Relaxed surfaces of Ca2Rh12As7 (P-6)

Miller indices refer to the conventional cell with roughly a = 10.0 Å, c = 3.9 Å. A slab's termination, or an adsorbate's site, needn't be the most stable one. Unless it was free, the lattice is the bulk crystal's, which may come from another functional.

A (12-31) slab with O added as an adsorbate (28 As, 8 Ca, 1 O and 48 Rh atoms), relaxed in RPBE with the first 42 atoms held:
85
Lattice="10.7992 0 0 -1.8295 12.631 0 0 0 24.2221" pbc="T T F"
As 3.65 10.699 6.229
As -0.982 7.015 6.526
As 6.289 3.602 6.582
As 2.849 4.906 6.66
Rh 1.557 2.769 6.848
Ca 2.122 7.944 6.811
Rh 8.371 4.829 6.879
Rh 5.269 0.472 6.97
Rh 7.927 1.884 6.977
Rh -0.993 9.465 7.107
Rh 5.802 11.639 7.079
Rh 5.064 8.922 7.218
Rh 1.419 11.05 7.193
Ca 8.905 12.601 7.2
Rh 7.576 7.579 7.271
As 10.028 3.054 7.444
Rh 5.117 5.988 7.368
Rh 0.53 5.318 7.499
As 2.942 0.91 7.583
Rh 4.221 3.182 7.745
As 7.414 9.956 7.793
As 6.905 0.667 8.783
As 7.542 5.976 8.962
Rh -0.681 7.442 9.021
As 0.624 9.657 9.013
Rh 2.952 5.385 9.124
As 4.296 7.604 9.09
Rh 6.677 3.166 9.345
Rh 9.371 4.532 9.443
Ca 3.57 10.628 9.383
Rh 9.189 1.68 9.483
Rh 0.399 12.188 9.541
Rh 4.622 1.079 9.643
Rh 9.139 10.213 9.722
Rh 6.593 11.588 9.72
Ca 1.428 2.649 9.803
Rh 6.543 8.645 9.782
Rh 2.039 7.91 10.047
As 0.71 5.691 10.072
As 4.394 3.598 10.184
Rh 5.543 5.831 10.245
As 8.864 12.612 10.416
As 8.342 3.34 11.326
Rh 0.774 10.041 11.545
As 2.013 12.293 11.508
As 9.083 8.739 11.581
As 5.728 10.255 11.623
Rh 4.388 8.013 11.675
Rh 8.175 5.862 11.911
Ca 6.837 0.669 11.952
Rh -0.195 4.329 11.958
Rh 0.046 7.144 11.961
Rh 3.714 2.206 12.075
Rh 9.834 1.608 12.235
Rh 6.056 3.775 12.211
Rh 1.592 0.178 12.299
Rh 7.945 11.317 12.254
Ca 2.877 5.318 12.423
Rh 3.471 10.55 12.587
As 5.882 6.269 12.682
As 2.179 8.366 12.675
Rh 7.005 8.521 12.735
As 1.344 2.661 12.883
Rh 4.03 0.145 13.961
As 9.768 6.135 13.963
Rh -1.086 8.725 13.976
As 9.019 0.341 14.245
As 5.306 2.447 14.171
Rh 5.886 10.688 14.169
Ca 8.342 3.412 14.493
Rh 1.322 7.083 14.522
Rh 1.474 9.936 14.496
Rh 0.52 4.348 14.596
Rh 0.441 1.386 14.68
Rh 2.989 2.987 14.653
Rh 5.134 4.956 14.685
Rh 7.382 6.455 14.674
As 0.015 11.943 14.676
Rh 6.7 0.614 14.885
Rh 8.619 11.18 14.941
As 3.643 11.101 15.03
Ca 4.416 7.995 15.135
As 7.565 9.031 15.147
As 2.639 5.257 15.495
O 5.757 6.429 15.936

A (12-31) slab (28 As, 8 Ca and 48 Rh atoms), relaxed in RPBE with the first 42 atoms held:
84
Lattice="10.7992 0 0 -1.8295 12.631 0 0 0 24.2221" pbc="T T F"
As 3.65 10.699 6.229
As -0.982 7.015 6.526
As 6.289 3.602 6.582
As 2.849 4.906 6.66
Rh 1.557 2.769 6.848
Ca 2.122 7.944 6.811
Rh 8.371 4.829 6.879
Rh 5.269 0.472 6.97
Rh 7.927 1.884 6.977
Rh -0.993 9.465 7.107
Rh 5.802 11.639 7.079
Rh 5.064 8.922 7.218
Rh 1.419 11.05 7.193
Ca 8.905 12.601 7.2
Rh 7.576 7.579 7.271
As 10.028 3.054 7.444
Rh 5.117 5.988 7.368
Rh 0.53 5.318 7.499
As 2.942 0.91 7.583
Rh 4.221 3.182 7.745
As 7.414 9.956 7.793
As 6.905 0.667 8.783
As 7.542 5.976 8.962
Rh -0.681 7.442 9.021
As 0.624 9.657 9.013
Rh 2.952 5.385 9.124
As 4.296 7.604 9.09
Rh 6.677 3.166 9.345
Rh 9.371 4.532 9.443
Ca 3.57 10.628 9.383
Rh 9.189 1.68 9.483
Rh 0.399 12.188 9.541
Rh 4.622 1.079 9.643
Rh 9.139 10.213 9.722
Rh 6.593 11.588 9.72
Ca 1.428 2.649 9.803
Rh 6.543 8.645 9.782
Rh 2.039 7.91 10.047
As 0.71 5.691 10.072
As 4.394 3.598 10.184
Rh 5.543 5.831 10.245
As 8.864 12.612 10.416
As 8.354 3.331 11.32
Rh 0.753 10.035 11.548
As 2.014 12.296 11.51
Rh 4.39 8.033 11.646
As 5.71 10.273 11.61
As 9.119 8.821 11.652
Rh 8.173 5.825 11.883
Rh 0.036 7.153 11.945
Ca 6.837 0.673 11.958
Rh -0.189 4.327 11.968
Rh 3.728 2.203 12.09
Rh 9.834 1.603 12.245
Rh 6.097 3.755 12.197
Rh 1.59 0.168 12.294
Rh 7.929 11.328 12.261
Ca 2.874 5.315 12.401
Rh 3.459 10.549 12.587
As 5.89 6.291 12.714
As 2.171 8.36 12.654
Rh 6.99 8.552 12.708
As 1.355 2.655 12.904
Rh 4.013 0.129 13.975
As 9.861 6.088 13.95
Rh -1.115 8.654 14.042
As 5.332 2.433 14.166
Rh 5.865 10.684 14.174
As 9.021 0.335 14.265
Ca 8.368 3.413 14.482
Rh 5.071 4.938 14.543
Rh 1.371 7.08 14.529
Rh 1.481 9.91 14.508
Rh 0.626 4.348 14.615
Rh 7.532 6.541 14.567
As -0.026 11.851 14.62
Rh 0.466 1.331 14.682
Rh 3.011 2.93 14.685
Rh 6.703 0.595 14.908
Ca 4.37 8.021 14.921
As 3.631 11.092 15.044
Rh 8.567 11.124 14.963
As 7.484 8.967 15.169
As 2.798 5.296 15.482

A (12-31) slab with OH added as an adsorbate (28 As, 8 Ca, 1 H, 1 O and 48 Rh atoms), relaxed in RPBE with the first 42 atoms held:
86
Lattice="10.7992 0 0 -1.8295 12.631 0 0 0 24.2221" pbc="T T F"
As 2.771 5.297 6.266
As 7.472 8.939 6.535
As 3.614 11.081 6.69
Rh 8.542 11.109 6.711
Rh 6.692 0.577 6.839
Ca 4.334 8.011 6.817
Rh 0.45 1.296 7.019
Rh 2.994 2.917 7.037
Rh 0.601 4.344 7.085
Rh 7.505 6.495 7.137
Rh 5.04 4.914 7.186
Rh 1.339 7.08 7.226
As -0.065 11.795 7.189
Ca 8.347 3.392 7.261
Rh 1.47 9.889 7.262
As 9.01 0.308 7.469
As 5.31 2.411 7.578
Rh 5.856 10.658 7.552
Rh 3.989 0.13 7.741
As 9.837 6.095 7.759
Rh -1.178 8.694 7.767
As 1.322 2.63 8.783
As 5.822 6.247 9.015
Rh 6.971 8.48 8.954
As 2.138 8.34 9.127
Rh 3.467 10.559 9.152
Ca 2.856 5.297 9.396
Rh 7.971 11.294 9.417
Rh 1.597 0.231 9.477
Rh 9.851 1.606 9.479
Rh 6.05 3.728 9.556
Rh 3.656 2.205 9.658
Rh -0.182 4.329 9.716
Ca 6.828 0.646 9.816
Rh 0 7.181 9.756
Rh 8.105 5.815 9.853
Rh 4.38 8.034 10.075
As 5.724 10.253 10.109
As 8.97 8.625 10.237
Rh 0.747 10.091 10.178
As 2.052 12.306 10.186
As 8.333 3.316 10.416
As 8.867 12.591 11.315
As 4.388 3.601 11.536
Rh 5.522 5.852 11.457
As 0.731 5.687 11.674
Rh 2.039 7.917 11.697
Rh 6.497 8.67 11.912
Ca 1.419 2.624 11.956
Rh 9.073 10.178 12.037
Rh 6.613 11.601 11.962
Rh 4.566 1.097 12.086
Rh 9.192 1.679 12.227
Rh 9.453 4.495 12.221
Rh 0.364 12.169 12.196
Rh 6.663 3.27 12.418
Ca 3.589 10.626 12.422
Rh 2.959 5.396 12.643
As 7.564 5.911 12.676
Rh -0.688 7.443 12.735
As 4.288 7.617 12.683
As 0.585 9.654 12.729
As 6.919 0.703 12.906
As 7.355 9.929 13.885
Rh 4.212 3.185 13.99
As 2.942 0.896 14.139
Rh 0.533 5.296 14.241
As 10.036 3.028 14.269
Rh 5.139 5.977 14.366
Rh 7.594 7.546 14.355
Rh 1.472 11.02 14.533
Rh 5.084 8.903 14.555
Rh 5.791 11.639 14.605
Rh 5.273 0.47 14.73
Rh 7.925 1.873 14.739
Rh -0.927 9.424 14.699
Rh 8.369 4.815 14.779
Ca 8.904 12.524 14.812
Rh 1.561 2.748 14.886
Ca 2.105 7.933 14.935
As 6.291 3.594 15.137
As 2.844 4.894 15.098
As -1.001 6.968 15.204
As 3.685 10.704 15.531
O -1.239 10.925 16.208
H -0.509 10.887 16.843

A (12-31) slab (28 As, 8 Ca and 48 Rh atoms), relaxed in r2SCAN with the first 42 atoms held:
84
Lattice="10.6508 0 0 -1.814 12.4511 0 0 0 24.0808" pbc="T T F"
As 6.807 0.65 9.997
As 7.432 5.889 10.167
Rh -0.672 7.335 10.221
As 0.615 9.517 10.213
Rh 2.903 5.305 10.33
As 4.224 7.499 10.29
Rh 6.582 3.113 10.55
Rh 9.233 4.464 10.644
Ca 3.511 10.474 10.582
Rh 9.064 1.652 10.681
Rh 0.381 12.014 10.734
Rh 4.557 1.062 10.837
Rh 9.009 10.062 10.916
Rh 6.493 11.418 10.915
Ca 1.405 2.608 10.996
Rh 6.439 8.523 10.974
Rh 2.001 7.794 11.236
As 0.694 5.602 11.266
As 4.323 3.547 11.371
Rh 5.459 5.748 11.428
As 8.735 12.429 11.596
As 8.211 3.258 12.485
As 8.837 8.496 12.654
Rh 0.732 9.942 12.708
As 2.02 12.124 12.701
Rh 4.308 7.912 12.817
As 5.629 10.107 12.778
Rh 7.987 5.72 13.038
Ca 6.73 0.63 13.069
Rh -0.013 7.071 13.132
Rh 3.6 2.171 13.222
Rh -0.183 4.259 13.168
Rh 5.962 3.669 13.324
Rh 1.576 0.219 13.404
Rh 9.711 1.575 13.403
Ca 2.809 5.215 13.484
Rh 7.843 11.13 13.461
Rh 3.406 10.402 13.724
As 2.099 8.209 13.753
As 5.728 6.154 13.858
Rh 6.864 8.356 13.916
As 1.303 2.586 14.083
As 3.586 10.539 7.485
As 6.203 3.545 7.824
As -0.973 6.916 7.766
As 2.807 4.844 7.899
Ca 2.09 7.833 8.015
Rh 1.533 2.737 8.086
Rh 8.258 4.754 8.112
Rh 5.193 0.466 8.205
Rh 7.815 1.849 8.215
Rh -0.992 9.336 8.341
Rh 5.713 11.475 8.314
Rh 4.993 8.795 8.449
Rh 1.387 10.894 8.427
Ca 8.774 12.425 8.402
Rh 7.464 7.468 8.502
Rh 5.031 5.91 8.593
As 9.89 3.002 8.674
Rh 0.52 5.244 8.727
As 2.89 0.9 8.804
Rh 4.161 3.137 8.966
As 7.311 9.818 9.011
Rh 3.936 0.124 15.11
As 9.688 5.988 15.101
Rh -1.167 8.552 15.098
As 5.244 2.368 15.277
Rh 5.762 10.496 15.302
As 8.882 0.302 15.38
Ca 8.225 3.33 15.614
Rh 1.303 6.969 15.623
Rh 1.427 9.743 15.577
Rh 4.967 4.835 15.657
Rh 7.392 6.392 15.701
As -0.066 11.646 15.689
Rh 0.438 1.28 15.825
Rh 2.951 2.864 15.805
Rh 0.585 4.265 15.76
Rh 6.598 0.553 16.001
Ca 4.263 7.887 16.052
As 3.549 10.909 16.148
Rh 8.421 10.946 16.114
As 7.359 8.805 16.3
As 2.729 5.218 16.556

A (12-31) slab (28 As, 8 Ca and 48 Rh atoms), relaxed in r2SCAN with the first 42 atoms held:
84
Lattice="10.6508 0 0 -1.814 12.4511 0 0 0 24.0808" pbc="T T F"
As 3.586 10.539 6.235
As -0.973 6.916 6.516
As 6.203 3.545 6.574
As 2.807 4.844 6.649
Rh 1.533 2.737 6.836
Ca 2.09 7.833 6.765
Rh 8.258 4.754 6.862
Rh 5.193 0.466 6.955
Rh 7.815 1.849 6.965
Rh -0.992 9.336 7.091
Rh 5.713 11.475 7.064
Rh 4.993 8.795 7.199
Rh 1.387 10.894 7.177
Ca 8.774 12.425 7.152
Rh 5.031 5.91 7.343
Rh 7.464 7.468 7.252
As 9.89 3.002 7.424
Rh 0.52 5.244 7.477
As 2.89 0.9 7.554
Rh 4.161 3.137 7.716
As 7.311 9.818 7.761
As 6.807 0.65 8.747
As 7.432 5.889 8.917
Rh -0.672 7.335 8.971
As 4.224 7.499 9.04
As 0.615 9.517 8.963
Rh 2.903 5.305 9.08
Rh 6.582 3.113 9.3
Ca 3.511 10.474 9.332
Rh 9.064 1.652 9.431
Rh 9.233 4.464 9.394
Rh 0.381 12.014 9.484
Rh 4.557 1.062 9.587
Ca 1.405 2.608 9.746
Rh 6.439 8.523 9.724
Rh 9.009 10.062 9.666
Rh 6.493 11.418 9.665
As 0.694 5.602 10.016
Rh 2.001 7.794 9.986
As 4.323 3.547 10.121
Rh 5.459 5.748 10.178
As 8.735 12.429 10.346
As 8.231 3.272 11.252
As 1.982 12.116 11.425
Rh 0.749 9.89 11.459
As 5.615 10.124 11.524
Rh 4.319 7.912 11.559
As 9.027 8.787 11.646
Rh 8.054 5.714 11.81
Ca 6.741 0.659 11.87
Rh -0.184 4.263 11.879
Rh 0.011 7.062 11.853
Rh 3.671 2.164 11.997
Rh 6.003 3.691 12.1
Rh 1.567 0.159 12.201
Rh 9.698 1.574 12.153
Rh 7.819 11.156 12.166
Ca 2.828 5.232 12.3
Rh 3.397 10.391 12.487
As 5.797 6.204 12.612
As 2.137 8.221 12.564
Rh 6.894 8.426 12.59
As 1.34 2.61 12.792
As 9.711 5.975 13.829
Rh 3.952 0.118 13.857
As 5.265 2.386 14.047
Rh -1.094 8.497 13.982
Rh 5.773 10.516 14.047
As 8.894 0.328 14.145
Ca 8.243 3.35 14.387
Rh 4.999 4.858 14.406
Rh 7.419 6.436 14.434
Rh 1.338 6.958 14.403
Rh 1.437 9.755 14.371
Rh 0.607 4.262 14.485
As -0.037 11.684 14.508
Rh 0.457 1.312 14.551
Rh 2.968 2.876 14.552
Rh 6.607 0.565 14.77
Ca 4.299 7.893 14.817
Rh 8.439 10.955 14.824
As 3.566 10.915 14.905
As 7.36 8.827 15.029
As 2.759 5.211 15.328

A (12-31) slab with H added as an adsorbate (28 As, 8 Ca, 1 H and 48 Rh atoms), relaxed in r2SCAN with the first 42 atoms held:
85
Lattice="10.6508 0 0 -1.814 12.4511 0 0 0 24.0808" pbc="T T F"
As 2.729 5.218 6.275
As 7.359 8.805 6.531
As 3.549 10.909 6.682
Rh 8.421 10.946 6.717
Rh 6.598 0.553 6.83
Ca 4.263 7.887 6.779
Rh 0.438 1.28 7.006
Rh 2.951 2.864 7.026
Rh 0.585 4.265 7.071
Rh 7.392 6.392 7.13
As -0.066 11.646 7.142
Ca 8.225 3.33 7.217
Rh 4.967 4.835 7.174
Rh 1.303 6.969 7.207
Rh 1.427 9.743 7.254
As 8.882 0.302 7.451
Rh 5.762 10.496 7.529
As 5.244 2.368 7.554
Rh 3.936 0.124 7.721
As 9.688 5.988 7.73
Rh -1.167 8.552 7.733
As 1.303 2.586 8.747
Rh 6.864 8.356 8.915
As 5.728 6.154 8.973
As 2.099 8.209 9.078
Rh 3.406 10.402 9.107
Ca 2.809 5.215 9.347
Rh 1.576 0.219 9.427
Rh 9.711 1.575 9.428
Rh 7.843 11.13 9.369
Rh 5.962 3.669 9.506
Rh 3.6 2.171 9.609
Rh -0.183 4.259 9.663
Rh -0.013 7.071 9.699
Ca 6.73 0.63 9.762
Rh 7.987 5.72 9.793
Rh 4.308 7.912 10.014
Rh 0.732 9.942 10.123
As 5.629 10.107 10.053
As 2.02 12.124 10.13
As 8.837 8.496 10.176
As 8.211 3.258 10.346
As 8.736 12.405 11.232
As 4.321 3.564 11.449
Rh 5.472 5.778 11.418
As 0.717 5.59 11.578
Rh 1.984 7.826 11.635
Ca 1.392 2.584 11.866
Rh 6.384 8.55 11.859
Rh 8.941 10.04 11.941
Rh 6.501 11.416 11.889
Rh 4.492 1.076 11.994
Rh 9.062 1.628 12.146
Rh 9.315 4.392 12.128
Rh 0.353 11.983 12.111
Rh 6.564 3.161 12.291
Ca 3.515 10.476 12.321
Rh 2.909 5.327 12.535
As 7.557 5.965 12.501
Rh -0.807 7.249 12.498
As 4.2 7.521 12.601
As 0.549 9.504 12.67
As 6.81 0.673 12.798
As 7.259 9.795 13.833
Rh 4.134 3.14 13.859
As 2.866 0.898 14.032
As 9.873 2.965 14.148
Rh 0.504 5.236 14.102
Rh 5.001 5.909 14.282
Rh 7.396 7.432 14.287
Rh 4.961 8.803 14.444
Rh -1.015 9.247 14.516
Rh 1.315 10.901 14.525
Rh 5.703 11.48 14.499
Ca 8.783 12.357 14.48
Rh 5.164 0.424 14.574
Rh 7.774 1.856 14.604
Rh 8.236 4.749 14.608
Rh 1.513 2.729 14.756
Ca 2.045 7.838 14.868
As 6.184 3.594 14.961
As 2.779 4.838 14.951
As 9.61 6.854 15.04
As 3.573 10.566 15.387
H -0.193 10.415 15.453

A (12-31) slab with H added as an adsorbate (28 As, 8 Ca, 1 H and 48 Rh atoms), relaxed in r2SCAN with the first 42 atoms held:
85
Lattice="10.6508 0 0 -1.814 12.4511 0 0 0 24.0808" pbc="T T F"
As 2.729 5.218 6.275
As 7.359 8.805 6.531
As 3.549 10.909 6.682
Rh 8.421 10.946 6.717
Rh 6.598 0.553 6.83
Ca 4.263 7.887 6.779
Rh 0.438 1.28 7.006
Rh 2.951 2.864 7.026
Rh 0.585 4.265 7.071
Rh 7.392 6.392 7.13
As -0.066 11.646 7.142
Ca 8.225 3.33 7.217
Rh 4.967 4.835 7.174
Rh 1.303 6.969 7.207
Rh 1.427 9.743 7.254
As 8.882 0.302 7.451
Rh 5.762 10.496 7.529
As 5.244 2.368 7.554
Rh 3.936 0.124 7.721
As 9.688 5.988 7.73
Rh -1.167 8.552 7.733
As 1.303 2.586 8.747
Rh 6.864 8.356 8.915
As 5.728 6.154 8.973
As 2.099 8.209 9.078
Rh 3.406 10.402 9.107
Ca 2.809 5.215 9.347
Rh 1.576 0.219 9.427
Rh 9.711 1.575 9.428
Rh 7.843 11.13 9.369
Rh 5.962 3.669 9.506
Rh 3.6 2.171 9.609
Rh -0.183 4.259 9.663
Rh -0.013 7.071 9.699
Ca 6.73 0.63 9.762
Rh 7.987 5.72 9.793
Rh 4.308 7.912 10.014
Rh 0.732 9.942 10.123
As 5.629 10.107 10.053
As 2.02 12.124 10.13
As 8.837 8.496 10.176
As 8.211 3.258 10.346
As 8.733 12.408 11.226
As 4.322 3.568 11.449
Rh 5.468 5.781 11.412
As 0.709 5.593 11.578
Rh 1.979 7.815 11.631
Ca 1.392 2.585 11.86
Rh 6.376 8.559 11.87
Rh 8.932 10.046 11.938
Rh 6.494 11.418 11.883
Rh 4.485 1.08 12.005
Rh 9.063 1.631 12.14
Rh 9.312 4.391 12.131
Rh 0.339 11.994 12.104
Rh 6.563 3.151 12.294
Ca 3.497 10.471 12.32
Rh 2.905 5.328 12.536
As 7.532 5.941 12.533
Rh -0.853 7.211 12.491
As 4.203 7.518 12.61
As 0.548 9.491 12.656
As 6.8 0.669 12.792
As 7.269 9.794 13.847
Rh 4.14 3.16 13.863
As 2.869 0.893 14.029
As 9.879 2.972 14.148
Rh 0.502 5.229 14.11
Rh 4.988 5.892 14.323
Rh 7.45 7.43 14.33
Rh 1.344 10.905 14.428
Ca 8.758 12.387 14.441
Rh 4.966 8.792 14.498
Rh -1.021 9.289 14.473
Rh 5.677 11.467 14.482
Rh 5.182 0.486 14.614
Rh 7.826 1.79 14.605
Rh 8.199 4.711 14.608
Rh 1.518 2.728 14.757
Ca 2.068 7.841 14.865
As 6.192 3.463 14.977
As 2.774 4.836 14.957
As -0.978 6.897 15.026
H 5.81 7.215 15.178
As 3.546 10.573 15.371

A (12-31) slab with H added as an adsorbate (28 As, 8 Ca, 1 H and 48 Rh atoms), relaxed in r2SCAN with the first 42 atoms held:
85
Lattice="10.6508 0 0 -1.814 12.4511 0 0 0 24.0808" pbc="T T F"
As 3.586 10.539 6.235
As -0.973 6.916 6.516
As 6.203 3.545 6.574
As 2.807 4.844 6.649
Rh 1.533 2.737 6.836
Ca 2.09 7.833 6.765
Rh 8.258 4.754 6.862
Rh 5.193 0.466 6.955
Rh 7.815 1.849 6.965
Rh -0.992 9.336 7.091
Rh 5.713 11.475 7.064
Rh 4.993 8.795 7.199
Rh 1.387 10.894 7.177
Ca 8.774 12.425 7.152
Rh 5.031 5.91 7.343
Rh 7.464 7.468 7.252
As 9.89 3.002 7.424
Rh 0.52 5.244 7.477
As 2.89 0.9 7.554
Rh 4.161 3.137 7.716
As 7.311 9.818 7.761
As 6.807 0.65 8.747
As 7.432 5.889 8.917
Rh -0.672 7.335 8.971
As 4.224 7.499 9.04
As 0.615 9.517 8.963
Rh 2.903 5.305 9.08
Rh 6.582 3.113 9.3
Ca 3.511 10.474 9.332
Rh 9.064 1.652 9.431
Rh 9.233 4.464 9.394
Rh 0.381 12.014 9.484
Rh 4.557 1.062 9.587
Ca 1.405 2.608 9.746
Rh 6.439 8.523 9.724
Rh 9.009 10.062 9.666
Rh 6.493 11.418 9.665
As 0.694 5.602 10.016
Rh 2.001 7.794 9.986
As 4.323 3.547 10.121
Rh 5.459 5.748 10.178
As 8.735 12.429 10.346
As 8.23 3.273 11.255
As 1.97 12.116 11.424
Rh 0.746 9.892 11.457
As 5.611 10.122 11.522
Rh 4.317 7.915 11.562
As 9.015 8.756 11.618
Rh 8.064 5.703 11.837
Ca 6.735 0.66 11.859
Rh -0.177 4.261 11.897
Rh 0.011 7.053 11.851
Rh 3.671 2.166 11.998
Rh 9.698 1.569 12.138
Rh 6.004 3.693 12.101
Rh 1.557 0.161 12.219
Rh 7.804 11.16 12.16
Ca 2.837 5.235 12.293
Rh 3.392 10.39 12.486
As 5.799 6.205 12.615
As 2.13 8.223 12.567
Rh 6.894 8.425 12.594
As 1.345 2.609 12.79
Rh 3.954 0.116 13.847
As 9.7 5.976 13.845
As 5.265 2.387 14.045
Rh -1.105 8.494 13.962
Rh 5.771 10.51 14.05
As 8.879 0.306 14.125
Ca 8.26 3.321 14.41
Rh 4.998 4.857 14.406
Rh 7.409 6.447 14.446
Rh 1.328 6.929 14.384
Rh 1.418 9.767 14.356
Rh 0.422 1.36 14.565
Rh 2.965 2.882 14.556
Rh 0.575 4.261 14.578
As -0.016 11.758 14.584
Rh 6.596 0.556 14.751
Ca 4.295 7.897 14.817
Rh 8.458 10.965 14.804
As 3.559 10.906 14.904
As 7.369 8.842 15.034
As 2.775 5.229 15.326
H -0.044 2.833 15.425

A (12-31) slab with H added as an adsorbate (28 As, 8 Ca, 1 H and 48 Rh atoms), relaxed in r2SCAN with the first 42 atoms held:
85
Lattice="10.6508 0 0 -1.814 12.4511 0 0 0 24.0808" pbc="T T F"
As 3.586 10.539 6.235
As -0.973 6.916 6.516
As 6.203 3.545 6.574
As 2.807 4.844 6.649
Rh 1.533 2.737 6.836
Ca 2.09 7.833 6.765
Rh 8.258 4.754 6.862
Rh 5.193 0.466 6.955
Rh 7.815 1.849 6.965
Rh -0.992 9.336 7.091
Rh 5.713 11.475 7.064
Rh 4.993 8.795 7.199
Rh 1.387 10.894 7.177
Ca 8.774 12.425 7.152
Rh 5.031 5.91 7.343
Rh 7.464 7.468 7.252
As 9.89 3.002 7.424
Rh 0.52 5.244 7.477
As 2.89 0.9 7.554
Rh 4.161 3.137 7.716
As 7.311 9.818 7.761
As 6.807 0.65 8.747
As 7.432 5.889 8.917
Rh -0.672 7.335 8.971
As 4.224 7.499 9.04
As 0.615 9.517 8.963
Rh 2.903 5.305 9.08
Rh 6.582 3.113 9.3
Ca 3.511 10.474 9.332
Rh 9.064 1.652 9.431
Rh 9.233 4.464 9.394
Rh 0.381 12.014 9.484
Rh 4.557 1.062 9.587
Ca 1.405 2.608 9.746
Rh 6.439 8.523 9.724
Rh 9.009 10.062 9.666
Rh 6.493 11.418 9.665
As 0.694 5.602 10.016
Rh 2.001 7.794 9.986
As 4.323 3.547 10.121
Rh 5.459 5.748 10.178
As 8.735 12.429 10.346
As 8.223 3.277 11.25
As 1.985 12.112 11.424
Rh 0.753 9.891 11.462
As 5.612 10.125 11.52
Rh 4.314 7.912 11.56
As 9.002 8.757 11.626
Ca 6.746 0.667 11.847
Rh 8.042 5.724 11.799
Rh -0.199 4.264 11.88
Rh 0.01 7.058 11.851
Rh 3.648 2.165 11.985
Rh 5.996 3.68 12.107
Rh 1.572 0.155 12.195
Rh 9.677 1.572 12.159
Rh 7.825 11.143 12.159
Ca 2.819 5.23 12.304
Rh 3.404 10.397 12.488
As 5.785 6.202 12.619
As 2.133 8.222 12.566
Rh 6.876 8.436 12.61
As 1.316 2.607 12.785
As 9.698 5.979 13.825
Rh 3.997 0.121 13.868
As 5.204 2.373 14.026
Rh -1.101 8.501 13.963
Rh 5.769 10.57 14.04
As 8.905 0.289 14.13
Ca 8.237 3.35 14.421
Rh 4.97 4.841 14.403
Rh 7.404 6.423 14.431
Rh 1.329 6.96 14.405
Rh 1.44 9.754 14.374
Rh 0.59 4.266 14.484
As -0.033 11.675 14.48
Rh 0.46 1.304 14.553
Rh 2.927 2.855 14.563
Ca 4.291 7.895 14.827
Rh 8.451 10.934 14.826
Rh 6.642 0.659 14.875
As 3.571 10.908 14.922
As 7.359 8.82 15.041
As 2.742 5.206 15.332
H 7.264 1.723 15.894

A (12-31) slab with O added as an adsorbate (28 As, 8 Ca, 1 O and 48 Rh atoms), relaxed in r2SCAN with the first 42 atoms held:
85
Lattice="10.6508 0 0 -1.814 12.4511 0 0 0 24.0808" pbc="T T F"
As 2.729 5.218 6.275
As 7.359 8.805 6.531
As 3.549 10.909 6.682
Rh 8.421 10.946 6.717
Rh 6.598 0.553 6.83
Ca 4.263 7.887 6.779
Rh 0.438 1.28 7.006
Rh 2.951 2.864 7.026
Rh 0.585 4.265 7.071
Rh 7.392 6.392 7.13
As -0.066 11.646 7.142
Ca 8.225 3.33 7.217
Rh 4.967 4.835 7.174
Rh 1.303 6.969 7.207
Rh 1.427 9.743 7.254
As 8.882 0.302 7.451
Rh 5.762 10.496 7.529
As 5.244 2.368 7.554
Rh 3.936 0.124 7.721
As 9.688 5.988 7.73
Rh -1.167 8.552 7.733
As 1.303 2.586 8.747
Rh 6.864 8.356 8.915
As 5.728 6.154 8.973
As 2.099 8.209 9.078
Rh 3.406 10.402 9.107
Ca 2.809 5.215 9.347
Rh 1.576 0.219 9.427
Rh 9.711 1.575 9.428
Rh 7.843 11.13 9.369
Rh 5.962 3.669 9.506
Rh 3.6 2.171 9.609
Rh -0.183 4.259 9.663
Rh -0.013 7.071 9.699
Ca 6.73 0.63 9.762
Rh 7.987 5.72 9.793
Rh 4.308 7.912 10.014
Rh 0.732 9.942 10.123
As 5.629 10.107 10.053
As 2.02 12.124 10.13
As 8.837 8.496 10.176
As 8.211 3.258 10.346
As 8.73 12.41 11.25
As 4.331 3.566 11.449
Rh 5.486 5.77 11.426
As 0.724 5.583 11.574
Rh 1.983 7.808 11.623
Ca 1.399 2.576 11.855
Rh 6.402 8.546 11.852
Rh 8.93 10.058 11.937
Rh 6.461 11.404 11.933
Rh 4.475 1.092 11.994
Rh 9.049 1.627 12.136
Rh 9.328 4.385 12.119
Rh 0.346 12.002 12.109
Rh 6.583 3.132 12.335
Ca 3.459 10.475 12.292
Rh 2.916 5.324 12.533
As 7.581 5.986 12.494
Rh -0.805 7.222 12.483
As 4.208 7.533 12.59
As 0.537 9.479 12.649
As 6.771 0.671 12.776
As 7.311 9.797 13.838
Rh 4.156 3.157 13.861
As 2.855 0.899 14.03
As 9.917 3.008 14.118
Rh 0.512 5.262 14.108
Rh 4.983 5.949 14.284
Rh 7.368 7.422 14.299
Rh 4.976 8.905 14.378
Rh 1.319 10.887 14.431
Rh -1.015 9.258 14.489
Rh 5.164 0.43 14.574
Rh 7.819 1.816 14.634
Rh 8.24 4.736 14.585
Rh 5.779 11.516 14.639
Rh 1.538 2.759 14.731
Ca 8.766 12.422 14.731
Ca 2.073 7.83 14.841
As 6.207 3.582 14.946
As 2.787 4.849 14.954
As 9.598 6.873 15.031
As 3.525 10.558 15.347
O 8.664 0.352 15.709
